Relaxed crystal structures

LaBiAl2O6 (R3), relaxed in r2SCAN:
{"group": "R3", "cell": {"a": 5.371, "c": 13.155}, "sites": [["La", "3a", 0, 0, 0.262], ["Bi", "3a", 0, 0, 0.7792], ["Al", "3a", 0, 0, 0.0109], ["Al", "3a", 0, 0, 0.5068], ["O", "9b", 0.5423, 0.0102, 0.2509], ["O", "9b", 0.457, 0.0003, 0.7558]]}

SrPbAlNbO6 (F-43m), relaxed in r2SCAN:
{"group": "F-43m", "cell": {"a": 7.818}, "sites": [["Sr", "4a", 0, 0, 0], ["Pb", "4b", 0.5, 0.5, 0.5], ["Al", "4c", 0.25, 0.25, 0.25], ["Nb", "4d", 0.75, 0.75, 0.75], ["O", "24g", 0.0043, 0.25, 0.25]]}

SrPbAlNbO6 (F-43m), relaxed in LDA:
{"group": "F-43m", "cell": {"a": 7.724}, "sites": [["Sr", "4a", 0, 0, 0], ["Pb", "4b", 0.5, 0.5, 0.5], ["Al", "4c", 0.25, 0.25, 0.25], ["Nb", "4d", 0.75, 0.75, 0.75], ["O", "24g", 0.0049, 0.25, 0.25]]}

BaPbAlNbO6 (F-43m), relaxed in r2SCAN:
{"group": "F-43m", "cell": {"a": 7.912}, "sites": [["Ba", "4a", 0, 0, 0], ["Pb", "4b", 0.5, 0.5, 0.5], ["Al", "4c", 0.25, 0.25, 0.25], ["Nb", "4d", 0.75, 0.75, 0.75], ["O", "24g", 0.0033, 0.25, 0.25]]}

BaPbAlTaO6 (F-43m), relaxed in r2SCAN:
{"group": "F-43m", "cell": {"a": 7.911}, "sites": [["Ba", "4a", 0, 0, 0], ["Pb", "4b", 0.5, 0.5, 0.5], ["Al", "4c", 0.25, 0.25, 0.25], ["Ta", "4d", 0.75, 0.75, 0.75], ["O", "24g", 0.003, 0.25, 0.25]]}

CaAlNbO5 (Cc), relaxed in r2SCAN:
{"group": "Cc", "cell": {"a": 6.709, "b": 8.944, "c": 7.375, "beta": 114.44}, "sites": [["Ca", "4a", 0, 0.3327, 0.255], ["Al", "4a", 0.0003, 0.684, 0.2486], ["Nb", "4a", 0.0008, 0.0025, 0.006], ["O", "4a", 0.002, 0.0746, 0.2502], ["O", "4a", 0.1053, 0.2041, 0.6121], ["O", "4a", 0.8955, 0.2037, 0.8851], ["O", "4a", 0.1926, 0.441, 0.9117], ["O", "4a", 0.8101, 0.442, 0.585]]}

SrAlNbO5 (C2/c), relaxed in r2SCAN:
{"group": "C2/c", "cell": {"a": 6.871, "b": 9.131, "c": 7.438, "beta": 114.37}, "sites": [["Sr", "4e", 0, 0.3313, 0.25], ["Al", "4e", 0, 0.6863, 0.25], ["Nb", "4a", 0, 0, 0], ["O", "4e", 0, 0.0639, 0.25], ["O", "8f", 0.0941, 0.2031, 0.6068], ["O", "8f", 0.1978, 0.4355, 0.9063]]}

SrPbAlNbO6 (P4/nmm), relaxed in r2SCAN:
{"group": "P4/nmm", "origin": 2, "cell": {"a": 5.526, "c": 7.822}, "sites": [["Sr", "2a", 0.75, 0.25, 0], ["Pb", "2b", 0.75, 0.25, 0.5], ["Al", "2c", 0.25, 0.25, 0.2488], ["Nb", "2c", 0.25, 0.25, 0.7519], ["O", "2c", 0.25, 0.25, 0.0037], ["O", "2c", 0.25, 0.25, 0.495], ["O", "8j", 0.0044, 0.0044, 0.2453]]}

PbLaAlTiO6 (R3), relaxed in r2SCAN:
{"group": "R3", "cell": {"a": 5.469, "c": 13.355}, "sites": [["La", "3a", 0, 0, 0.258], ["Pb", "3a", 0, 0, 0.7583], ["Al", "3a", 0, 0, 0.0086], ["Ti", "3a", 0, 0, 0.5083], ["O", "9b", 0.5391, 0.0039, 0.2601], ["O", "9b", 0.4726, -0.0042, 0.7582]]}

SrPbAlNbO6 (P42/mmc), relaxed in r2SCAN:
{"group": "P4_2/mmc", "cell": {"a": 5.526, "c": 7.822}, "sites": [["Sr", "2e", 0, 0, 0.25], ["Pb", "2f", 0.5, 0.5, 0.25], ["Al", "2c", 0, 0.5, 0], ["Nb", "2d", 0, 0.5, 0.5], ["O", "4i", 0, 0.5, 0.2456], ["O", "8q", 0.2429, 0.2516, 0]]}

SrPbAlNbO6 (Imm2), relaxed in r2SCAN:
{"group": "Imm2", "cell": {"a": 7.245, "b": 7.312, "c": 10.243}, "sites": [["Al", "4d", 0, 0.2448, 0], ["Nb", "4c", 0.2458, 0, 0.2477], ["Sr", "4d", 0, 0.2442, 0.5076], ["Pb", "4c", 0.2325, 0, 0.7766], ["O", "2a", 0, 0, 0.9351], ["O", "2b", 0, 0.5, 0.0543], ["O", "2a", 0, 0, 0.3364], ["O", "2b", 0, 0.5, 0.6724], ["O", "8e", 0.1875, 0.1932, 0.1253], ["O", "8e", 0.1934, 0.2997, 0.8787]]}
